Relaxed structures from a DFT study of the gas-phase oxidative addition Pt(CH3)2(CO) + H2 → PtH2(CH3)2(CO)

They can include metastable forms and fragments. Learned potentials proposed many of the starting structures.

A free molecule (3 C, 8 H, 1 O and 1 Pt atoms, triplet), relaxed in ωB97X-D3(BJ):
13
pbc="F F F"
Pt -0.077 0.626 0.03
C 1.904 -0.207 0.01
H 2.575 0.539 0.458
H 1.869 -1.112 0.633
H 2.207 -0.446 -1.018
C -1.647 -0.679 0.702
H -1.166 -1.493 1.263
H -2.293 -0.088 1.366
H -2.211 -1.068 -0.155
C -0.437 0.473 -1.922
O -0.643 0.401 -3.035
H 0.195 0.828 1.565
H -0.278 2.227 0.104
